Relaxed point defects in InSb3Ga3As (P3m1)

Each is one defect in a periodic cell, named by the atoms that it adds and removes. Nearby atoms may have rearranged, and its site needn't be the most stable one. Unless it was free, the lattice is the bulk crystal's, which may come from another functional.

One interstitial As atom (As8Ga21In7Sb21, charge +3), loosely relaxed in r2SCAN+rVV10:
57
Lattice="-8.5949 -7.4434 0 -10.7437 3.7217 0 0 0 -14.18" pbc="T T T"
In -8.617 -4.947 -14.156
In -12.842 -5.014 -14.121
In -10.804 -1.266 -14.132
In -6.513 -1.258 -14.142
In -15.055 -1.17 -14.106
In -2.183 -1.249 -14.097
In -8.665 2.391 -14.105
Sb -12.9 -4.953 -11.321
Sb -8.589 -4.988 -11.341
Sb -15.043 -1.247 -11.308
Sb -10.771 -1.237 -11.32
Sb -6.44 -1.238 -11.334
Sb -2.154 -1.244 -11.294
Sb -8.586 2.481 -11.314
Ga -10.759 -6.192 -10.456
Ga -8.59 -2.477 -10.511
Ga -6.439 1.245 -10.452
Ga -17.182 -2.475 -10.444
Ga -12.896 -2.473 -10.428
Ga -4.29 -2.485 -10.426
Ga -10.727 1.269 -10.447
Sb -8.594 -2.479 -7.864
Sb -10.772 -6.199 -7.797
Sb -17.212 -2.473 -7.797
Sb -12.889 -2.471 -7.783
Sb -4.287 -2.488 -7.772
Sb -6.448 1.229 -7.802
Sb -10.727 1.267 -7.793
Ga -8.631 -4.962 -6.987
Ga -6.456 -1.277 -6.95
Ga -10.726 -1.239 -6.989
Ga -12.927 -4.963 -6.937
Ga -15.059 -1.287 -6.926
Ga -2.146 -1.255 -6.925
Ga -8.566 2.483 -6.936
Sb -8.819 -4.842 -4.351
Sb -10.601 -1.073 -4.35
Sb -12.946 -4.919 -4.257
Sb -6.401 -1.382 -4.303
Sb -2.131 -1.223 -4.279
Sb -15.06 -1.225 -4.225
Sb -8.578 2.552 -4.243
Ga -17.461 -2.29 -3.406
Ga -12.66 -2.337 -3.417
Ga -6.452 1.061 -3.361
Ga -10.825 -6.22 -3.302
Ga -8.604 -2.43 -3.324
Ga -4.228 -2.447 -3.265
Ga -10.746 1.348 -3.27
As -15.129 -3.608 -2.522
As -13.003 -2.544 -0.969
As -10.712 -6.232 -0.874
As -17.117 -2.559 -0.936
As -8.66 -2.475 -0.891
As -10.817 1.212 -0.854
As -6.452 1.269 -0.891
As -4.337 -2.431 -0.848

One interstitial As atom (As8Ga21In7Sb21, charge -1), loosely relaxed in r2SCAN+rVV10:
57
Lattice="-8.5949 -7.4434 0 -10.7437 3.7217 0 0 0 -14.18" pbc="T T T"
In -12.953 -4.951 -14.169
In -15.167 -1.26 -14.136
In -6.493 -1.227 -14.114
In -2.202 -1.247 -14.072
In -8.656 2.527 -14.105
Sb -7.715 -4.142 -11.915
As -8.586 -6.57 -11.589
Sb -12.614 -4.961 -11.352
Sb -10.848 -1.203 -11.358
Sb -15.197 -1.557 -11.306
Sb -2.315 -1.483 -11.263
Sb -6.33 -1.224 -11.265
Sb -8.337 2.088 -11.321
Ga -10.725 1.257 -10.491
Ga -10.655 -6.426 -10.394
Ga -4.405 -2.81 -10.418
Ga -12.912 -2.52 -10.438
Ga -8.687 -2.304 -10.427
Ga -6.071 1.182 -10.391
Ga -17.241 -2.957 -10.328
Sb -10.763 -6.243 -7.768
Sb -12.903 -2.513 -7.794
Sb -8.628 -2.487 -7.792
Sb -4.317 -2.548 -7.787
Sb -10.761 1.236 -7.824
Sb -6.436 1.238 -7.776
Sb -17.219 -2.52 -7.738
Ga -12.901 -4.992 -6.861
Ga -8.635 -4.992 -6.893
Ga -15.052 -1.306 -6.871
Ga -6.452 -1.276 -6.926
Ga -2.174 -1.305 -6.883
Ga -10.784 -1.248 -6.918
Ga -8.628 2.424 -6.874
Sb -10.789 -1.2 -4.278
Sb -6.414 -1.218 -4.283
Sb -12.888 -4.952 -4.22
Sb -8.593 -4.933 -4.244
Sb -15.047 -1.257 -4.225
Sb -2.166 -1.255 -4.227
Sb -8.597 2.452 -4.232
Ga -8.601 -2.374 -3.461
Ga -17.19 -2.497 -3.353
Ga -10.735 -6.195 -3.345
Ga -12.889 -2.463 -3.311
Ga -4.312 -2.492 -3.305
Ga -10.753 1.267 -3.297
Ga -6.428 1.254 -3.31
As -8.648 -2.314 -1.04
As -10.831 -6.216 -0.889
As -17.303 -2.457 -0.915
As -12.966 -2.448 -0.86
As -6.51 1.273 -0.862
As -4.351 -2.474 -0.847
As -10.8 1.292 -0.84
In -8.751 -4.81 -0.193
In -10.799 -1.218 0

One interstitial As atom (As8Ga21In7Sb21, charge -3), loosely relaxed in r2SCAN+rVV10:
57
Lattice="-8.5949 -7.4434 0 -10.7437 3.7217 0 0 0 -14.18" pbc="T T T"
In -6.462 -1.225 -14.14
In -8.566 -4.928 -13.963
In -2.195 -1.226 -13.99
In -8.589 2.487 -13.98
As -19.162 -3.699 -11.779
Sb -12.392 -4.901 -11.434
Sb -15.163 -1.642 -11.397
Sb -11.04 -0.878 -11.433
Sb -6.52 -1.224 -11.286
Sb -2.874 -1.217 -11.254
Sb -8.152 1.771 -11.287
Sb -8.189 -4.317 -11.228
Ga -10.143 -6.028 -10.602
Ga -11.19 1.652 -10.621
Ga -17.124 -3.141 -10.546
Ga -4.68 -2.925 -10.501
Ga -12.866 -2.494 -10.515
Ga -8.902 -1.946 -10.489
Ga -5.78 1.198 -10.504
Sb -10.738 1.314 -7.955
Sb -10.661 -6.199 -7.939
Sb -17.202 -2.502 -7.923
Sb -4.324 -2.539 -7.869
Sb -8.616 -2.387 -7.852
Sb -6.341 1.26 -7.867
Sb -12.871 -2.473 -7.847
Ga -8.582 -4.937 -6.977
Ga -15.063 -1.298 -6.957
Ga -2.149 -1.257 -6.986
Ga -8.56 2.465 -6.985
Ga -12.802 -4.982 -6.95
Ga -10.757 -1.169 -6.95
Ga -6.421 -1.233 -6.95
Sb -12.817 -4.957 -4.281
Sb -8.556 -4.928 -4.299
Sb -15.053 -1.257 -4.289
Sb -10.75 -1.173 -4.283
Sb -6.434 -1.231 -4.295
Sb -2.152 -1.226 -4.296
Sb -8.554 2.465 -4.3
Ga -12.873 -2.453 -3.393
Ga -4.295 -2.481 -3.36
Ga -8.594 -2.423 -3.365
Ga -6.375 1.256 -3.362
Ga -10.668 -6.186 -3.326
Ga -17.182 -2.494 -3.338
Ga -10.732 1.311 -3.32
As -10.666 -6.191 -0.867
As -17.221 -2.492 -0.879
As -12.892 -2.458 -0.944
As -8.605 -2.459 -0.912
As -4.305 -2.46 -0.904
As -10.761 1.333 -0.858
As -6.444 1.272 -0.913
In -12.853 -4.969 -0.051
In -15.064 -1.254 -0.031
In -10.747 -1.19 -0.049

One interstitial As atom (As8Ga21In7Sb21, charge +2, atomic moments summing to 0.6 μB), loosely relaxed in r2SCAN+rVV10:
57
Lattice="-8.5949 -7.4434 0 -10.7437 3.7217 0 0 0 -14.18" pbc="T T T"
In -8.623 -4.995 -14.162
In -10.778 -1.295 -14.152
In -12.874 -5.058 -14.131
In -6.498 -1.353 -14.104
In -2.191 -1.289 -14.128
In -15.042 -1.22 -14.127
In -8.64 2.383 -14.126
Sb -12.902 -4.954 -11.328
Sb -8.597 -4.989 -11.343
Sb -6.443 -1.271 -11.311
Sb -15.042 -1.246 -11.32
Sb -10.762 -1.239 -11.333
Sb -2.15 -1.244 -11.32
Sb -8.587 2.481 -11.327
Ga -10.762 -6.194 -10.453
Ga -8.598 -2.485 -10.478
Ga -6.44 1.233 -10.469
Ga -17.185 -2.473 -10.448
Ga -12.892 -2.468 -10.431
Ga -4.282 -2.479 -10.439
Ga -10.728 1.268 -10.449
Sb -10.784 -6.171 -7.792
Sb -8.613 -2.465 -7.833
Sb -17.214 -2.441 -7.801
Sb -12.905 -2.439 -7.784
Sb -4.293 -2.441 -7.804
Sb -6.462 1.246 -7.815
Sb -10.735 1.282 -7.789
Ga -8.639 -4.95 -6.951
Ga -15.068 -1.211 -6.952
Ga -12.952 -4.938 -6.93
Ga -6.466 -1.255 -6.946
Ga -10.741 -1.219 -6.942
Ga -2.152 -1.229 -6.917
Ga -8.572 2.51 -6.932
Sb -8.777 -4.853 -4.316
Sb -6.398 -1.324 -4.298
Sb -2.117 -1.183 -4.269
Sb -15.058 -1.148 -4.301
Sb -10.625 -1.084 -4.306
Sb -12.955 -4.887 -4.241
Sb -8.568 2.576 -4.236
Ga -12.772 -2.29 -3.456
Ga -17.337 -2.257 -3.438
Ga -10.817 -6.177 -3.304
Ga -8.585 -2.428 -3.335
Ga -4.225 -2.423 -3.315
Ga -6.466 1.089 -3.294
Ga -10.73 1.358 -3.283
As -15.095 -3.721 -2.42
As -12.982 -2.572 -0.978
As -10.732 -6.26 -0.876
As -17.135 -2.555 -0.943
As -8.647 -2.526 -0.898
As -4.33 -2.488 -0.884
As -10.801 1.195 -0.861
As -6.462 1.132 -0.827

One interstitial As atom (As8Ga21In7Sb21, charge -2, atomic moments summing to 0.5 μB), loosely relaxed in r2SCAN+rVV10:
57
Lattice="-8.5949 -7.4434 0 -10.7437 3.7217 0 0 0 -14.18" pbc="T T T"
In -2.166 -1.213 -14.052
In -8.556 -4.921 -14.02
In -8.518 2.469 -14.029
As -19.156 -3.769 -11.683
Sb -12.396 -4.848 -11.424
Sb -15.16 -1.575 -11.405
Sb -10.993 -0.903 -11.436
Sb -6.579 -1.151 -11.342
Sb -2.873 -1.199 -11.331
Sb -8.153 1.837 -11.304
Sb -8.282 -4.428 -11.241
Ga -11.202 1.59 -10.58
Ga -10.264 -6.188 -10.549
Ga -17.122 -3.054 -10.494
Ga -4.743 -2.847 -10.49
Ga -12.875 -2.439 -10.495
Ga -8.875 -1.989 -10.472
Ga -5.79 1.247 -10.482
Sb -10.677 -6.208 -7.895
Sb -17.198 -2.503 -7.886
Sb -4.324 -2.523 -7.857
Sb -6.356 1.247 -7.859
Sb -10.751 1.305 -7.934
Sb -12.877 -2.463 -7.837
Sb -8.623 -2.388 -7.844
Ga -12.825 -4.974 -6.952
Ga -8.585 -4.937 -6.976
Ga -2.151 -1.263 -6.959
Ga -8.571 2.456 -6.981
Ga -15.06 -1.286 -6.943
Ga -10.763 -1.173 -6.936
Ga -6.426 -1.243 -6.936
Sb -12.808 -4.955 -4.291
Sb -8.549 -4.932 -4.304
Sb -15.048 -1.258 -4.282
Sb -10.743 -1.18 -4.276
Sb -6.425 -1.235 -4.29
Sb -2.145 -1.236 -4.281
Sb -8.554 2.462 -4.302
Ga -12.867 -2.456 -3.393
Ga -4.29 -2.487 -3.361
Ga -8.587 -2.431 -3.379
Ga -6.367 1.261 -3.391
Ga -10.661 -6.189 -3.346
Ga -17.18 -2.498 -3.346
Ga -10.72 1.302 -3.317
As -10.657 -6.179 -0.886
As -17.212 -2.5 -0.885
As -12.883 -2.457 -0.943
As -8.599 -2.455 -0.928
As -4.287 -2.465 -0.909
As -10.723 1.333 -0.854
As -6.397 1.263 -0.942
In -10.741 -1.189 -0.058
In -12.832 -4.961 -0.049
In -15.059 -1.258 -0.048
In -6.449 -1.227 -0.012

One interstitial Sb atom (As7Ga21In7Sb22, charge +1), relaxed in r2SCAN+rVV10:
57
Lattice="-8.5949 -7.4434 0 -10.7437 3.7217 0 0 0 -14.18" pbc="T T T"
In -10.696 -1.237 -14.177
In -2.12 -1.228 -14.175
Sb -8.586 2.409 -11.498
Sb -8.685 -4.872 -11.381
Sb -14.941 -1.175 -11.357
Sb -6.394 -1.199 -11.374
Sb -12.891 -4.901 -11.35
Sb -10.698 -1.214 -11.35
Sb -2.116 -1.187 -11.34
Ga -17.212 -2.47 -10.872
Ga -8.527 -2.397 -10.461
Ga -4.261 -2.408 -10.457
Ga -10.719 1.281 -10.47
Ga -6.425 1.296 -10.485
Ga -10.787 -6.158 -10.385
Ga -12.797 -2.45 -10.369
Sb -15.732 -2.991 -8.529
Sb -18.498 -3.081 -8.363
Sb -8.429 -2.504 -7.822
Sb -4.206 -2.433 -7.823
Sb -10.759 1.2 -7.812
Sb -6.441 1.181 -7.834
Sb -10.925 -6.111 -7.729
Sb -12.626 -2.397 -7.711
Ga -13.027 -4.882 -6.853
Ga -6.338 -1.288 -6.867
Ga -14.837 -1.158 -6.89
Ga -2.12 -1.183 -6.89
Ga -8.576 2.371 -6.869
Ga -8.716 -4.911 -6.841
Ga -10.478 -1.258 -6.83
Sb -15.019 -1.231 -4.264
Sb -2.113 -1.227 -4.258
Sb -12.872 -4.94 -4.233
Sb -8.572 -4.949 -4.223
Sb -10.686 -1.238 -4.22
Sb -6.404 -1.239 -4.242
Sb -8.556 2.517 -4.241
Ga -10.718 -6.187 -3.35
Ga -12.861 -2.45 -3.359
Ga -4.248 -2.46 -3.357
Ga -10.711 1.259 -3.379
Ga -6.398 1.253 -3.366
Ga -8.542 -2.458 -3.326
Ga -17.155 -2.437 -3.334
As -10.75 -6.194 -0.899
As -17.163 -2.473 -0.871
As -12.835 -2.468 -0.902
As -8.55 -2.469 -0.88
As -4.251 -2.471 -0.899
As -10.749 1.241 -0.93
As -6.4 1.228 -0.92
In -8.575 2.426 -0.12
In -8.604 -4.967 -0.035
In -12.886 -4.947 -0.002
In -6.399 -1.257 -0.011
In -14.983 -1.246 -0.039

One interstitial Sb atom (As7Ga21In7Sb22, charge +3), relaxed in r2SCAN+rVV10:
57
Lattice="-8.5949 -7.4434 0 -10.7437 3.7217 0 0 0 -14.18" pbc="T T T"
In -12.953 -4.933 -14.125
In -8.586 -4.892 -14.104
In -10.778 -1.348 -14.136
In -2.218 -1.31 -14.09
In -15.018 -1.209 -14.104
In -6.463 -1.248 -14.104
In -8.523 2.408 -14.1
Sb -12.895 -4.983 -11.325
Sb -8.593 -4.964 -11.31
Sb -15.053 -1.232 -11.309
Sb -10.736 -1.242 -11.335
Sb -6.446 -1.24 -11.309
Sb -2.137 -1.236 -11.303
Sb -8.601 2.487 -11.309
Ga -12.881 -2.477 -10.498
Ga -10.736 1.241 -10.453
Ga -10.734 -6.187 -10.443
Ga -17.187 -2.469 -10.437
Ga -8.581 -2.478 -10.444
Ga -4.283 -2.45 -10.447
Ga -6.458 1.248 -10.447
Sb -12.896 -2.479 -7.858
Sb -10.762 -6.188 -7.797
Sb -17.19 -2.466 -7.791
Sb -8.585 -2.482 -7.799
Sb -4.294 -2.454 -7.8
Sb -10.752 1.227 -7.805
Sb -6.471 1.241 -7.796
Ga -12.927 -4.962 -6.98
Ga -10.753 -1.282 -6.971
Ga -15.028 -1.237 -6.988
Ga -2.137 -1.24 -6.956
Ga -8.629 2.477 -6.962
Ga -8.61 -4.987 -6.944
Ga -6.452 -1.256 -6.927
Sb -13.072 -4.879 -4.341
Sb -8.593 -4.938 -4.265
Sb -10.684 -1.443 -4.328
Sb -6.416 -1.237 -4.285
Sb -2.149 -1.213 -4.276
Sb -14.89 -1.11 -4.349
Sb -8.6 2.469 -4.284
Ga -10.949 -6.032 -3.425
Ga -16.962 -2.353 -3.44
Ga -10.746 0.99 -3.433
Ga -12.887 -2.461 -3.34
Ga -8.496 -2.475 -3.304
Ga -4.292 -2.404 -3.299
Ga -6.484 1.202 -3.318
Sb -10.753 3.71 -2.356
As -10.733 -6.215 -0.895
As -17.197 -2.51 -0.925
As -12.946 -2.482 -0.908
As -4.35 -2.483 -0.876
As -8.593 -2.445 -0.881
As -10.744 1.217 -0.898
As -6.415 1.207 -0.889

One interstitial Sb atom (As7Ga21In7Sb22, charge -1), relaxed in r2SCAN+rVV10:
57
Lattice="-8.5949 -7.4434 0 -10.7437 3.7217 0 0 0 -14.18" pbc="T T T"
In -12.881 -4.991 -14.086
In -15.011 -1.305 -14.084
In -10.732 -1.306 -14.107
In -6.448 -1.285 -14.135
Sb -7.118 -4.465 -11.792
Sb -10.003 -4.374 -11.819
Sb -2.292 -1.173 -11.363
Sb -8.768 2.499 -11.373
Sb -13.239 -4.911 -11.264
Sb -14.722 -1.322 -11.257
Sb -6.453 -1.173 -11.313
Sb -10.64 -0.998 -11.287
Ga -4.347 -2.545 -10.491
Ga -11.087 -6.207 -10.394
Ga -16.888 -2.617 -10.381
Ga -12.587 -2.497 -10.395
Ga -8.572 -2.495 -10.448
Ga -6.722 1.267 -10.386
Ga -10.935 1.434 -10.393
Sb -10.777 -6.247 -7.779
Sb -8.595 -2.553 -7.813
Sb -17.179 -2.535 -7.776
Sb -12.871 -2.525 -7.777
Sb -4.317 -2.525 -7.834
Sb -10.771 1.238 -7.775
Sb -6.492 1.22 -7.762
Ga -12.916 -5.015 -6.878
Ga -8.607 -5.04 -6.915
Ga -15.035 -1.287 -6.912
Ga -10.736 -1.286 -6.921
Ga -6.455 -1.299 -6.925
Ga -2.196 -1.311 -6.878
Ga -8.625 2.426 -6.849
Sb -8.569 -5.005 -4.254
Sb -14.981 -1.273 -4.263
Sb -10.716 -1.263 -4.268
Sb -6.416 -1.27 -4.268
Sb -12.892 -4.992 -4.238
Sb -2.16 -1.288 -4.232
Sb -8.589 2.432 -4.222
Ga -10.743 -6.236 -3.366
Ga -17.121 -2.512 -3.385
Ga -8.562 -2.483 -3.382
Ga -12.836 -2.507 -3.325
Ga -4.291 -2.521 -3.307
Ga -10.739 1.219 -3.327
Ga -6.428 1.211 -3.319
As -10.759 -6.241 -0.914
As -17.12 -2.545 -0.938
As -12.865 -2.521 -0.868
As -8.581 -2.476 -0.936
As -10.755 1.189 -0.878
As -6.423 1.209 -0.868
As -4.306 -2.539 -0.848
In -8.55 -5.005 -0.137
In -2.149 -1.28 -0.001
In -8.596 2.423 -0.022

One interstitial Sb atom (As7Ga21In7Sb22, charge -3), loosely relaxed in r2SCAN+rVV10:
57
Lattice="-8.5949 -7.4434 0 -10.7437 3.7217 0 0 0 -14.18" pbc="T T T"
In -10.841 -1.55 -14.173
In -15.412 -1.066 -14.17
In -7.53 -4.596 -13.877
In -8.993 2.178 -13.92
Sb -12.959 -5.054 -11.392
Sb -6.511 -1.353 -11.412
Sb -10.74 -1.341 -11.354
Sb -2.189 -1.294 -11.398
Sb -8.683 -5.043 -11.32
Sb -15.03 -1.313 -11.344
Sb -8.636 2.417 -11.177
Ga -12.886 -2.573 -10.463
Ga -4.326 -2.511 -10.514
Ga -10.821 1.158 -10.459
Ga -10.82 -6.27 -10.419
Ga -8.614 -2.575 -10.389
Ga -17.23 -2.454 -10.403
Ga -6.452 1.121 -10.446
Sb -4.336 -2.425 -7.862
Sb -10.801 -6.195 -7.762
Sb -12.873 -2.559 -7.822
Sb -17.197 -2.492 -7.757
Sb -10.859 1.189 -7.812
Sb -6.474 1.196 -7.801
Sb -8.625 -2.49 -7.746
Ga -14.983 -1.212 -7.05
Ga -8.67 2.384 -6.99
Ga -6.482 -1.273 -6.856
Ga -12.965 -5.003 -6.806
Ga -8.631 -4.991 -6.841
Ga -10.789 -1.286 -6.829
Ga -2.202 -1.239 -6.841
Sb -14.827 -1.076 -4.457
Sb -8.658 2.533 -4.375
Sb -12.955 -4.9 -4.161
Sb -8.606 -4.94 -4.196
Sb -10.726 -1.175 -4.188
Sb -6.439 -1.162 -4.224
Sb -2.136 -1.138 -4.184
Ga -16.975 -2.326 -3.697
Ga -4.282 -2.392 -3.357
Ga -8.568 -2.432 -3.347
Ga -6.566 1.361 -3.298
Ga -10.809 -6.113 -3.171
Ga -12.866 -2.418 -3.229
Ga -10.733 1.357 -3.214
As -16.027 -3.047 -1.614
Sb -18.663 -3.181 -1.176
As -8.625 -2.497 -0.913
As -4.32 -2.356 -0.918
As -6.746 1.282 -0.85
As -13.094 -2.486 -0.791
As -11.049 0.927 -0.81
As -10.792 -5.936 -0.734
In -13.121 -5.019 -0.08
In -6.513 -1.188 -0.083
In -2.208 -1.05 -0.067

One interstitial Sb atom (As7Ga21In7Sb22, charge +2, atomic moments summing to 0.5 μB), loosely relaxed in r2SCAN+rVV10:
57
Lattice="-8.5949 -7.4434 0 -10.7437 3.7217 0 0 0 -14.18" pbc="T T T"
In -12.937 -4.946 -14.147
In -8.559 -4.924 -14.127
In -10.748 -1.363 -14.128
In -6.445 -1.256 -14.122
In -2.183 -1.287 -14.108
In -14.999 -1.187 -14.115
In -8.557 2.425 -14.135
Sb -12.894 -4.983 -11.337
Sb -8.59 -4.968 -11.323
Sb -10.732 -1.26 -11.325
Sb -15.033 -1.233 -11.317
Sb -6.441 -1.244 -11.322
Sb -2.135 -1.238 -11.311
Sb -8.602 2.48 -11.329
Ga -17.177 -2.47 -10.453
Ga -12.879 -2.484 -10.477
Ga -4.284 -2.459 -10.45
Ga -10.733 1.232 -10.456
Ga -6.456 1.247 -10.453
Ga -10.735 -6.187 -10.443
Ga -8.573 -2.48 -10.447
Sb -10.771 -6.185 -7.794
Sb -17.197 -2.458 -7.801
Sb -12.899 -2.477 -7.841
Sb -8.578 -2.48 -7.806
Sb -4.306 -2.454 -7.806
Sb -10.751 1.227 -7.808
Sb -6.478 1.252 -7.798
Ga -12.937 -4.958 -6.951
Ga -10.747 -1.285 -6.965
Ga -15.038 -1.235 -6.964
Ga -2.147 -1.249 -6.964
Ga -8.616 -4.978 -6.938
Ga -6.455 -1.242 -6.917
Ga -8.636 2.491 -6.947
Sb -13.077 -4.87 -4.315
Sb -8.599 -4.924 -4.267
Sb -10.701 -1.432 -4.324
Sb -6.439 -1.214 -4.275
Sb -2.188 -1.213 -4.297
Sb -14.916 -1.118 -4.323
Sb -8.624 2.461 -4.269
Ga -10.925 -6.057 -3.45
Ga -16.992 -2.351 -3.412
Ga -10.824 0.996 -3.425
Ga -12.897 -2.456 -3.323
Ga -8.517 -2.462 -3.31
Ga -4.311 -2.398 -3.311
Ga -6.49 1.222 -3.303
Sb -10.709 3.668 -2.365
As -10.72 -6.199 -0.923
As -17.128 -2.482 -0.888
As -12.929 -2.48 -0.887
As -8.565 -2.471 -0.884
As -4.312 -2.455 -0.878
As -10.757 1.157 -0.896
As -6.43 1.212 -0.876

One interstitial Sb atom (As7Ga21In7Sb22, charge -2, atomic moments summing to 0.5 μB), loosely relaxed in r2SCAN+rVV10:
57
Lattice="-8.5949 -7.4434 0 -10.7437 3.7217 0 0 0 -14.18" pbc="T T T"
In -10.844 -1.491 -14.164
In -7.783 -4.666 -13.956
In -8.888 2.225 -13.91
Sb -12.95 -5.02 -11.383
Sb -15.058 -1.284 -11.354
Sb -6.498 -1.303 -11.382
Sb -2.177 -1.274 -11.39
Sb -8.642 -4.999 -11.284
Sb -10.737 -1.306 -11.346
Sb -8.625 2.443 -11.162
Ga -12.891 -2.533 -10.481
Ga -4.32 -2.483 -10.506
Ga -10.806 -6.243 -10.439
Ga -8.603 -2.522 -10.381
Ga -17.212 -2.445 -10.37
Ga -10.813 1.184 -10.438
Ga -6.437 1.166 -10.42
Sb -4.331 -2.419 -7.858
Sb -10.79 -6.187 -7.772
Sb -12.88 -2.536 -7.836
Sb -10.849 1.206 -7.794
Sb -6.463 1.202 -7.78
Sb -17.198 -2.473 -7.734
Sb -8.626 -2.471 -7.743
Ga -14.981 -1.198 -7.046
Ga -8.658 2.403 -6.986
Ga -6.477 -1.272 -6.851
Ga -12.95 -4.987 -6.825
Ga -8.638 -4.972 -6.843
Ga -10.794 -1.278 -6.836
Ga -2.204 -1.231 -6.839
Sb -14.843 -1.085 -4.454
Sb -8.666 2.511 -4.368
Sb -12.955 -4.909 -4.176
Sb -8.629 -4.949 -4.192
Sb -10.744 -1.215 -4.191
Sb -6.449 -1.177 -4.219
Sb -2.153 -1.159 -4.179
Ga -17.004 -2.327 -3.723
Ga -4.3 -2.412 -3.351
Ga -8.575 -2.446 -3.346
Ga -10.748 1.306 -3.259
Ga -6.558 1.342 -3.314
Ga -10.826 -6.137 -3.173
Ga -12.896 -2.435 -3.232
As -16.017 -3.102 -1.661
Sb -18.686 -3.241 -1.246
As -8.626 -2.446 -0.903
As -4.354 -2.44 -0.906
As -6.681 1.26 -0.857
As -13.07 -2.484 -0.785
As -10.956 0.979 -0.821
As -10.794 -6.028 -0.73
In -13.083 -5.01 -0.051
In -2.224 -1.149 -0.056
In -15.417 -1.173 -0.012
In -6.49 -1.196 -0.046

As in place of one In atom (As8Ga21In6Sb21, charge +2), relaxed in r2SCAN+rVV10:
56
Lattice="-8.5949 -7.4434 0 -10.7437 3.7217 0 0 0 -14.18" pbc="T T T"
As -8.627 -4.979 -14.171
In -10.865 -1.315 -14.154
In -6.465 -1.255 -14.156
In -8.625 2.455 -14.155
In -12.917 -4.936 -14.145
In -2.067 -1.286 -14.148
In -15.089 -1.122 -14.143
Sb -8.571 -4.954 -11.382
Sb -12.89 -4.951 -11.337
Sb -2.128 -1.262 -11.336
Sb -14.994 -1.221 -11.337
Sb -10.764 -1.226 -11.344
Sb -6.406 -1.229 -11.347
Sb -8.578 2.446 -11.345
Ga -10.747 -6.208 -10.5
Ga -17.116 -2.503 -10.529
Ga -8.58 -2.406 -10.516
Ga -12.866 -2.48 -10.408
Ga -4.278 -2.468 -10.413
Ga -6.419 1.247 -10.427
Ga -10.723 1.254 -10.414
Sb -17.215 -2.465 -7.863
Sb -8.612 -2.479 -7.854
Sb -10.743 -6.188 -7.836
Sb -12.924 -2.472 -7.766
Sb -4.309 -2.455 -7.769
Sb -10.75 1.238 -7.769
Sb -6.457 1.252 -7.778
Ga -8.606 -4.964 -6.98
Ga -12.893 -4.982 -6.908
Ga -10.754 -1.274 -6.911
Ga -6.484 -1.253 -6.913
Ga -15.087 -1.242 -6.916
Ga -2.151 -1.234 -6.908
Ga -8.614 2.493 -6.92
Sb -8.579 -4.974 -4.333
Sb -15.048 -1.254 -4.251
Sb -2.123 -1.249 -4.251
Sb -8.568 2.49 -4.253
Sb -12.862 -4.993 -4.242
Sb -10.734 -1.273 -4.25
Sb -6.459 -1.266 -4.249
Ga -10.673 -6.19 -3.385
Ga -17.217 -2.455 -3.367
Ga -12.892 -2.493 -3.386
Ga -8.59 -2.537 -3.365
Ga -4.279 -2.476 -3.39
Ga -10.706 1.226 -3.398
Ga -6.423 1.229 -3.377
As -10.642 -6.14 -0.87
As -8.645 -2.601 -0.858
As -13.022 -2.474 -0.929
As -17.32 -2.392 -0.854
As -4.279 -2.382 -0.932
As -10.705 1.174 -0.935
As -6.453 1.251 -0.917

In in place of one As atom (As6Ga21In8Sb21, charge -2), relaxed in r2SCAN+rVV10:
56
Lattice="-8.5949 -7.4434 0 -10.7437 3.7217 0 0 0 -14.18" pbc="T T T"
In -8.648 -4.947 -14.17
In -8.658 2.454 -14.167
Sb -12.906 -4.966 -11.378
Sb -6.434 -1.251 -11.386
Sb -10.735 -1.244 -11.363
Sb -2.137 -1.225 -11.378
Sb -8.633 -4.932 -11.328
Sb -14.998 -1.221 -11.334
Sb -8.595 2.444 -11.325
Ga -17.182 -2.462 -10.49
Ga -4.276 -2.454 -10.454
Ga -6.433 1.233 -10.454
Ga -10.754 -6.187 -10.446
Ga -12.871 -2.481 -10.449
Ga -8.577 -2.451 -10.443
Ga -10.748 1.246 -10.449
Sb -10.783 -6.199 -7.801
Sb -17.198 -2.469 -7.824
Sb -12.87 -2.493 -7.806
Sb -4.296 -2.451 -7.806
Sb -8.594 -2.448 -7.8
Sb -10.786 1.239 -7.807
Sb -6.447 1.229 -7.807
Ga -15.022 -1.242 -6.95
Ga -8.619 2.444 -6.955
Ga -12.922 -4.977 -6.871
Ga -8.635 -4.959 -6.941
Ga -6.447 -1.26 -6.868
Ga -10.749 -1.25 -6.877
Ga -2.164 -1.24 -6.867
Sb -8.581 -4.962 -4.315
Sb -15.024 -1.239 -4.321
Sb -8.583 2.474 -4.329
Sb -12.896 -4.959 -4.231
Sb -6.421 -1.25 -4.228
Sb -10.724 -1.24 -4.238
Sb -2.129 -1.231 -4.229
Ga -17.167 -2.481 -3.436
Ga -10.719 -6.166 -3.339
Ga -12.887 -2.454 -3.34
Ga -8.575 -2.493 -3.336
Ga -4.262 -2.493 -3.331
Ga -6.459 1.248 -3.339
Ga -10.705 1.258 -3.337
As -10.835 -6.097 -0.89
In -17.201 -2.459 -0.912
As -12.85 -2.493 -0.888
As -4.19 -2.463 -0.882
As -8.597 -2.444 -0.884
As -10.792 1.212 -0.886
As -6.539 1.162 -0.889
In -6.389 -1.319 -0.052
In -13.036 -4.984 -0.044
In -10.742 -1.257 -0.018
In -14.999 -1.247 0
In -2.118 -1.138 -0.048
